Relaxed structures: P63/mmc SrAgP(0001) on P42/mnm TiO2(100)

4 cells of SrAgP(0001) on 5 of TiO2(100), with [2-1-10] along [010]; the film is strained by +4.4% and −2.9% in the plane and −0.4% along its normal. The learned potential PET-MAD placed the film on the substrate, for up to three pairs of terminations. DFT then relaxed up to 6 Å on each side of the interface, with the rest of the substrate held and the rest of the film rigid, and the same atoms of each slab alone.

The interface (24 Ag, 80 O, 24 P, 24 Sr and 40 Ti atoms), relaxed in r2SCAN+rVV10:
192
Lattice="0 4.5875 0 -14.787 0 0 0 0 57.6" pbc="T T F"
O -11.831 1.715 6.713
O -8.874 1.715 6.713
O -5.917 1.715 6.713
O -2.959 1.715 6.713
O -0.002 1.715 6.713
Ti -13.312 2.211 7.688
Ti -10.354 2.211 7.688
Ti -7.397 2.211 7.688
Ti -4.44 2.211 7.688
Ti -1.482 2.211 7.688
O -14.784 3.413 8.47
O -11.827 3.413 8.47
O -8.87 3.413 8.47
O -5.912 3.413 8.47
O -2.955 3.413 8.47
O -13.307 1.005 9.056
O -10.35 1.005 9.056
O -7.393 1.005 9.056
O -4.435 1.005 9.056
O -1.478 1.005 9.056
Ti -11.839 4.555 9.93
Ti -8.882 4.555 9.93
Ti -5.924 4.555 9.93
Ti -2.967 4.555 9.93
Ti -0.01 4.555 9.93
O -13.309 3.74 10.824
O -10.352 3.74 10.824
O -7.394 3.74 10.824
O -4.437 3.74 10.824
O -1.479 3.74 10.824
O -11.829 1.45 11.338
O -8.872 1.45 11.338
O -5.914 1.45 11.338
O -2.957 1.45 11.338
O 0 1.45 11.338
Ti -13.308 2.294 12.243
Ti -10.351 2.294 12.243
Ti -7.394 2.294 12.243
Ti -4.436 2.294 12.243
Ti -1.479 2.294 12.243
O -11.83 3.192 13.141
O -8.872 3.192 13.141
O -5.915 3.192 13.141
O -2.957 3.192 13.141
O 0 3.192 13.141
O -13.308 0.898 13.639
O -10.351 0.898 13.639
O -7.394 0.898 13.639
O -4.436 0.898 13.639
O -1.479 0.898 13.639
Ti -11.83 0 14.537
Ti -8.872 0 14.537
Ti -5.915 0 14.537
Ti -2.957 0 14.537
Ti 0 0 14.537
O -13.308 3.689 15.435
O -10.351 3.689 15.435
O -7.394 3.689 15.435
O -4.436 3.689 15.435
O -1.479 3.689 15.435
O -11.83 1.396 15.932
O -8.872 1.396 15.932
O -5.915 1.396 15.932
O -2.957 1.396 15.932
O 0 1.396 15.932
Ti -13.308 2.294 16.83
Ti -10.351 2.294 16.83
Ti -7.394 2.294 16.83
Ti -4.436 2.294 16.83
Ti -1.479 2.294 16.83
O -11.83 3.192 17.728
O -8.872 3.192 17.728
O -5.915 3.192 17.728
O -2.957 3.192 17.728
O 0 3.192 17.728
O -13.308 0.898 18.226
O -10.351 0.898 18.226
O -7.394 0.898 18.226
O -4.436 0.898 18.226
O -1.479 0.898 18.226
Ti -11.83 0 19.124
Ti -8.872 0 19.124
Ti -5.915 0 19.124
Ti -2.957 0 19.124
Ti 0 0 19.124
O -13.311 3.715 20.044
O -7.392 3.713 20.043
O -10.352 3.716 20.051
O -4.427 3.711 20.055
O -1.488 3.711 20.057
O -11.825 1.415 20.561
O -8.879 1.412 20.564
O -5.903 1.398 20.578
O -2.956 1.421 20.566
O -0.016 1.398 20.58
Ti -13.299 2.29 21.389
Ti -10.352 2.307 21.431
Ti -7.405 2.289 21.39
Ti -4.426 2.299 21.414
Ti -1.491 2.302 21.414
O -8.866 3.313 22.345
O -5.908 3.304 22.318
O -0.007 3.305 22.321
O -11.842 3.312 22.351
O -2.961 3.301 22.422
O -13.311 1.13 22.912
O -10.356 1.109 22.938
O -7.393 1.136 22.919
O -4.4 1.096 22.944
O -1.52 1.098 22.951
Ti -5.902 0.022 23.543
Ti -0.018 0.029 23.54
Ti -11.808 4.535 23.687
Ti -8.897 4.537 23.68
Ti -2.961 4.49 23.79
O -10.35 3.988 24.678
O -13.346 4.116 24.721
O -7.364 4.087 24.702
O -1.39 4.043 24.768
O -4.535 4.062 24.776
Sr -14.413 3.404 26.709
Sr -6.385 3.385 26.734
Ag -9.301 3.433 28.373
Ag -12.882 1.12 28.567
P -8.02 1.131 28.563
P -0.668 1.117 28.695
Ag -1.96 3.422 28.668
Ag -5.478 1.108 28.79
P -11.816 3.414 28.764
P -4.386 3.408 29.034
Sr -10.471 1.131 30.591
Sr -14.198 3.42 30.715
Sr -6.909 3.419 30.714
Sr -3.063 1.126 30.76
P -12.917 1.128 32.828
Ag -8.025 1.128 32.829
P -5.523 1.128 32.828
Ag -0.631 1.128 32.829
Ag -11.722 3.421 32.829
P -9.22 3.422 32.828
Ag -4.328 3.421 32.829
P -1.826 3.422 32.828
Sr -10.496 1.128 34.883
Sr -3.102 1.128 34.883
Sr -14.193 3.422 34.883
Sr -6.799 3.422 34.883
Ag -12.968 1.127 36.939
P -8.074 1.128 36.939
Ag -5.574 1.127 36.939
P -0.681 1.128 36.939
P -11.771 3.422 36.939
Ag -9.271 3.421 36.939
P -4.378 3.422 36.939
Ag -1.877 3.421 36.939
Sr -10.496 1.128 38.994
Sr -3.103 1.128 38.994
Sr -14.193 3.422 38.994
Sr -6.799 3.422 38.994
P -12.917 1.128 41.049
Ag -8.025 1.128 41.049
P -5.523 1.128 41.049
Ag -0.631 1.128 41.049
Ag -11.722 3.421 41.049
P -9.22 3.422 41.049
Ag -4.328 3.421 41.049
P -1.826 3.422 41.049
Sr -10.496 1.128 43.104
Sr -3.102 1.128 43.104
Sr -14.193 3.422 43.104
Sr -6.799 3.422 43.104
Ag -12.968 1.127 45.159
P -8.074 1.128 45.159
Ag -5.574 1.127 45.159
P -0.681 1.128 45.159
P -11.771 3.422 45.159
Ag -9.271 3.421 45.159
P -4.378 3.422 45.159
Ag -1.877 3.421 45.159
Sr -10.444 1.127 47.173
Sr -3.051 1.127 47.173
Sr -14.245 3.421 47.244
Sr -6.851 3.421 47.244
P -12.898 1.131 48.987
P -5.505 1.131 48.987
Ag -11.808 3.423 49.185
Ag -4.415 3.423 49.185
Ag -7.917 1.123 49.468
Ag -0.524 1.123 49.468
P -9.239 3.423 49.463
P -1.846 3.423 49.463
Sr -10.622 1.132 50.922
Sr -3.228 1.132 50.922

The strained slab of P63/mmc SrAgP(0001) alone (24 Ag, 24 P and 24 Sr atoms), relaxed in r2SCAN+rVV10:
72
Lattice="0 4.5875 0 -14.787 0 0 0 0 38.4" pbc="T T F"
Sr -14.075 3.467 7.248
Sr -6.681 3.468 7.249
P -8.068 1.174 8.661
P -0.674 1.171 8.661
Ag -9.382 3.466 8.725
Ag -1.989 3.46 8.725
Ag -12.896 1.173 9.004
Ag -5.503 1.175 9.005
P -11.808 3.467 9.173
P -4.415 3.468 9.174
Sr -10.456 1.173 10.929
Sr -3.063 1.172 10.929
Sr -14.244 3.467 11.025
Sr -6.85 3.467 11.025
P -12.923 1.173 13.035
Ag -8.032 1.173 13.036
P -5.53 1.173 13.035
Ag -0.638 1.173 13.036
Ag -11.728 3.466 13.036
P -9.227 3.467 13.035
Ag -4.335 3.466 13.036
P -1.833 3.467 13.035
Sr -10.503 1.173 15.09
Sr -3.109 1.173 15.09
Sr -14.199 3.466 15.09
Sr -6.806 3.466 15.09
Ag -12.975 1.172 17.146
P -8.081 1.173 17.146
Ag -5.581 1.172 17.146
P -0.688 1.173 17.146
P -11.778 3.467 17.146
Ag -9.278 3.466 17.146
P -4.384 3.467 17.146
Ag -1.884 3.466 17.146
Sr -10.503 1.173 19.201
Sr -3.109 1.173 19.201
Sr -14.2 3.466 19.201
Sr -6.806 3.466 19.201
P -12.923 1.173 21.256
Ag -8.032 1.173 21.256
P -5.53 1.173 21.256
Ag -0.638 1.173 21.256
Ag -11.728 3.466 21.256
P -9.227 3.467 21.256
Ag -4.335 3.466 21.256
P -1.833 3.467 21.256
Sr -10.503 1.173 23.311
Sr -3.109 1.173 23.311
Sr -14.199 3.466 23.311
Sr -6.806 3.466 23.311
Ag -12.975 1.172 25.366
P -8.081 1.173 25.366
Ag -5.581 1.172 25.366
P -0.688 1.173 25.366
P -11.778 3.467 25.366
Ag -9.278 3.466 25.366
P -4.384 3.467 25.366
Ag -1.884 3.466 25.366
Sr -10.451 1.172 27.38
Sr -3.057 1.172 27.38
Sr -14.252 3.466 27.451
Sr -6.858 3.466 27.451
P -12.905 1.176 29.194
P -5.511 1.176 29.194
Ag -11.815 3.467 29.392
Ag -4.421 3.467 29.392
Ag -7.924 1.168 29.675
Ag -0.53 1.168 29.675
P -9.246 3.467 29.67
P -1.853 3.467 29.67
Sr -10.628 1.177 31.129
Sr -3.235 1.177 31.129

The interface (24 Ag, 80 O, 24 P, 24 Sr and 40 Ti atoms), relaxed in r2SCAN+rVV10:
192
Lattice="0 4.5875 0 -14.787 0 0 0 0 57.6" pbc="T T F"
O -11.831 1.715 7.164
O -8.874 1.715 7.164
O -5.917 1.715 7.164
O -2.959 1.715 7.164
O -0.002 1.715 7.164
Ti -13.312 2.211 8.139
Ti -10.354 2.211 8.139
Ti -7.397 2.211 8.139
Ti -4.44 2.211 8.139
Ti -1.482 2.211 8.139
O -14.784 3.413 8.921
O -11.827 3.413 8.921
O -8.87 3.413 8.921
O -5.912 3.413 8.921
O -2.955 3.413 8.921
O -13.307 1.005 9.508
O -10.35 1.005 9.508
O -7.393 1.005 9.508
O -4.435 1.005 9.508
O -1.478 1.005 9.508
Ti -11.839 4.555 10.381
Ti -8.882 4.555 10.381
Ti -5.924 4.555 10.381
Ti -2.967 4.555 10.381
Ti -0.01 4.555 10.381
O -13.309 3.74 11.276
O -10.352 3.74 11.276
O -7.394 3.74 11.276
O -4.437 3.74 11.276
O -1.479 3.74 11.276
O -11.829 1.45 11.79
O -8.872 1.45 11.79
O -5.914 1.45 11.79
O -2.957 1.45 11.79
O 0 1.45 11.79
Ti -13.308 2.294 12.695
Ti -10.351 2.294 12.695
Ti -7.394 2.294 12.695
Ti -4.436 2.294 12.695
Ti -1.479 2.294 12.695
O -11.83 3.192 13.593
O -8.872 3.192 13.593
O -5.915 3.192 13.593
O -2.957 3.192 13.593
O 0 3.192 13.593
O -13.308 0.898 14.09
O -10.351 0.898 14.09
O -7.394 0.898 14.09
O -4.436 0.898 14.09
O -1.479 0.898 14.09
Ti -11.83 0 14.988
Ti -8.872 0 14.988
Ti -5.915 0 14.988
Ti -2.957 0 14.988
Ti 0 0 14.988
O -13.308 3.689 15.886
O -10.351 3.689 15.886
O -7.394 3.689 15.886
O -4.436 3.689 15.886
O -1.479 3.689 15.886
O -11.83 1.396 16.384
O -8.872 1.396 16.384
O -5.915 1.396 16.384
O -2.957 1.396 16.384
O 0 1.396 16.384
Ti -13.308 2.294 17.282
Ti -10.351 2.294 17.282
Ti -7.394 2.294 17.282
Ti -4.436 2.294 17.282
Ti -1.479 2.294 17.282
O -11.83 3.192 18.18
O -8.872 3.192 18.18
O -5.915 3.192 18.18
O -2.957 3.192 18.18
O 0 3.192 18.18
O -13.308 0.898 18.678
O -10.351 0.898 18.678
O -7.394 0.898 18.678
O -4.436 0.898 18.678
O -1.479 0.898 18.678
Ti -11.83 0 19.576
Ti -8.872 0 19.576
Ti -5.915 0 19.576
Ti -2.957 0 19.576
Ti 0 0 19.576
O -13.309 3.692 20.502
O -10.364 3.672 20.48
O -7.384 3.672 20.521
O -4.434 3.682 20.51
O -1.473 3.69 20.502
O -8.842 1.349 21.034
O -14.785 1.388 21.029
O -11.849 1.38 21.02
O -5.931 1.373 21.049
O -2.951 1.361 21.047
Ti -13.32 2.331 21.84
Ti -10.302 2.25 21.759
Ti -1.502 2.294 21.79
Ti -7.346 2.35 21.929
Ti -4.508 2.319 21.883
O -8.942 3.253 22.735
O -14.774 3.286 22.822
O -11.817 3.259 22.815
O -2.942 3.253 22.794
O -5.887 3.214 22.92
O -13.285 1.056 23.344
O -4.447 1.018 23.424
O -10.345 1.063 23.378
O -1.454 1.115 23.405
O -7.408 0.963 23.483
Ti -11.784 0.082 23.93
Ti -2.924 4.584 23.987
Ti -0.064 0.02 24.087
Ti -8.832 4.389 24.152
Ti -5.979 0.057 24.325
O -7.62 3.481 25.034
O -13.323 4.041 25.266
O -1.354 4.04 25.275
O -10.407 4.061 25.331
O -4.012 4.068 25.339
Ag -11.604 2.306 25.712
Ag -4.984 2.344 25.853
P -13.346 0.81 26.343
P -6.365 0.693 26.629
Sr -0.155 3.068 27.311
Sr -7.643 2.979 27.605
Sr -3.683 0.165 27.692
Sr -10.915 0.193 27.81
Ag -13.596 0.498 29.478
Ag -6.188 0.518 29.546
P -1.296 0.378 29.631
Ag -2.472 2.607 29.637
P -12.403 2.731 29.6
Ag -9.911 2.614 29.794
P -4.975 2.764 29.795
P -8.69 0.39 29.857
Sr -11.129 0.406 31.749
Sr -3.736 0.406 31.749
Sr -7.432 2.699 31.749
Sr -0.039 2.699 31.749
P -13.55 0.406 33.804
Ag -8.658 0.406 33.804
P -6.156 0.406 33.804
Ag -1.264 0.406 33.804
Ag -12.355 2.699 33.804
P -9.853 2.7 33.804
Ag -4.961 2.699 33.804
P -2.459 2.7 33.804
Sr -11.129 0.406 35.859
Sr -3.735 0.406 35.859
Sr -7.432 2.7 35.859
Sr -0.039 2.7 35.859
Ag -13.601 0.405 37.914
P -8.707 0.406 37.914
Ag -6.207 0.405 37.914
P -1.314 0.406 37.914
P -12.404 2.7 37.914
Ag -9.904 2.699 37.914
P -5.011 2.7 37.914
Ag -2.51 2.699 37.914
Sr -11.129 0.406 39.969
Sr -3.736 0.406 39.969
Sr -7.432 2.699 39.969
Sr -0.039 2.699 39.969
P -13.55 0.406 42.024
Ag -8.658 0.406 42.024
P -6.156 0.406 42.024
Ag -1.264 0.406 42.024
Ag -12.355 2.699 42.024
P -9.853 2.7 42.024
Ag -4.961 2.699 42.024
P -2.459 2.7 42.024
Sr -11.129 0.406 44.079
Sr -3.735 0.406 44.079
Sr -7.432 2.7 44.079
Sr -0.039 2.7 44.079
P -8.688 0.408 46.058
P -1.294 0.408 46.058
P -12.421 2.701 46.145
Ag -9.92 2.698 46.124
P -5.027 2.701 46.145
Ag -2.527 2.698 46.124
Ag -13.579 0.405 46.189
Ag -6.186 0.405 46.189
Sr -7.51 2.697 48.13
Sr -0.116 2.697 48.13
Sr -11.005 0.404 48.192
Sr -3.611 0.404 48.192
P -9.842 2.71 49.91
P -2.449 2.71 49.91
Ag -9.146 0.416 50.51
Ag -1.752 0.416 50.51

The strained slab of P63/mmc SrAgP(0001) alone (24 Ag, 24 P and 24 Sr atoms), relaxed in r2SCAN+rVV10:
72
Lattice="0 4.5875 0 -14.787 0 0 0 0 38.4" pbc="T T F"
Ag -12.848 2.682 6.615
Ag -5.454 2.682 6.615
P -13.516 0.388 7.205
P -6.122 0.388 7.205
Sr -11.196 0.384 8.942
Sr -3.803 0.384 8.942
Sr -14.693 2.679 8.922
Sr -7.299 2.679 8.922
Ag -13.596 0.385 10.942
P -8.716 0.384 10.941
Ag -6.202 0.385 10.942
P -1.322 0.384 10.941
Ag -9.868 2.678 10.93
Ag -2.474 2.678 10.93
P -12.369 2.678 11.053
P -4.975 2.678 11.053
Sr -11.116 0.384 13.04
Sr -3.722 0.384 13.04
Sr -7.419 2.678 13.04
Sr -0.026 2.678 13.04
P -13.536 0.384 15.095
Ag -8.645 0.384 15.095
P -6.143 0.384 15.095
Ag -1.251 0.384 15.095
Ag -12.341 2.678 15.095
P -9.84 2.678 15.095
Ag -4.948 2.678 15.095
P -2.446 2.678 15.095
Sr -11.116 0.384 17.15
Sr -3.722 0.384 17.15
Sr -7.419 2.678 17.15
Sr -0.025 2.678 17.15
Ag -13.588 0.383 19.205
P -8.694 0.384 19.205
Ag -6.194 0.383 19.205
P -1.3 0.384 19.205
P -12.391 2.678 19.205
Ag -9.891 2.677 19.205
P -4.997 2.678 19.205
Ag -2.497 2.677 19.205
Sr -11.116 0.384 21.26
Sr -3.722 0.384 21.26
Sr -7.419 2.678 21.26
Sr -0.026 2.678 21.26
P -13.536 0.384 23.315
Ag -8.645 0.384 23.315
P -6.143 0.384 23.315
Ag -1.251 0.384 23.315
Ag -12.341 2.678 23.315
P -9.84 2.678 23.315
Ag -4.948 2.678 23.315
P -2.446 2.678 23.315
Sr -11.116 0.384 25.37
Sr -3.722 0.384 25.37
Sr -7.419 2.678 25.37
Sr -0.025 2.678 25.37
P -8.674 0.387 27.349
P -1.281 0.387 27.349
P -12.407 2.68 27.436
Ag -9.907 2.676 27.415
P -5.014 2.68 27.436
Ag -2.513 2.676 27.415
Ag -13.566 0.383 27.48
Ag -6.173 0.383 27.48
Sr -7.497 2.675 29.421
Sr -0.103 2.675 29.421
Sr -10.991 0.383 29.483
Sr -3.598 0.383 29.483
P -9.829 2.688 31.201
P -2.435 2.688 31.201
Ag -9.132 0.394 31.8
Ag -1.739 0.394 31.8
